Relaxed crystal structures

MgSiO3 (Cmcm), relaxed in r2SCAN0:
{"group": "Cmcm", "cell": {"a": 2.665, "b": 9.025, "c": 6.608}, "sites": [["Mg", "4c", 0, 0.2598, 0.25], ["Si", "4a", 0, 0, 0], ["O", "4c", 0, 0.9275, 0.25], ["O", "8f", 0, 0.3741, 0.5559]]}

MgSiO3 (R-3), relaxed in r2SCAN0:
{"group": "R-3", "cell": {"a": 4.697, "c": 13.471}, "sites": [["Mg", "6c", 0, 0, 0.3594], ["Si", "6c", 0, 0, 0.1579], ["O", "18f", 0.3221, 0.036, 0.2401]]}

MgGeO3 (R-3), relaxed in r2SCAN0:
{"group": "R-3", "cell": {"a": 4.901, "c": 13.65}, "sites": [["Mg", "6c", 0, 0, 0.3584], ["Ge", "6c", 0, 0, 0.1539], ["O", "18f", 0.3162, 0.0255, 0.2436]]}

MgHfO3 (R-3), relaxed in r2SCAN0:
{"group": "R-3", "cell": {"a": 5.285, "c": 14.037}, "sites": [["Mg", "6c", 0, 0, 0.3551], ["Hf", "6c", 0, 0, 0.1437], ["O", "18f", 0.3024, 0.0054, 0.2486]]}

MgHfO3 (R3c), relaxed in r2SCAN0:
{"group": "R3c", "cell": {"a": 5.239, "c": 14.138}, "sites": [["Mg", "6a", 0, 0, 0.288], ["Hf", "6a", 0, 0, -0.0015], ["O", "18b", 0.0344, 0.3625, 0.062]]}

MgCO3 (P6322), relaxed in r2SCAN0:
{"group": "P6_322", "cell": {"a": 4.56, "c": 5.216}, "sites": [["Mg", "2c", "1/3", "2/3", 0.25], ["C", "2a", 0, 0, 0], ["O", "6g", 0.2795, 0, 0]]}
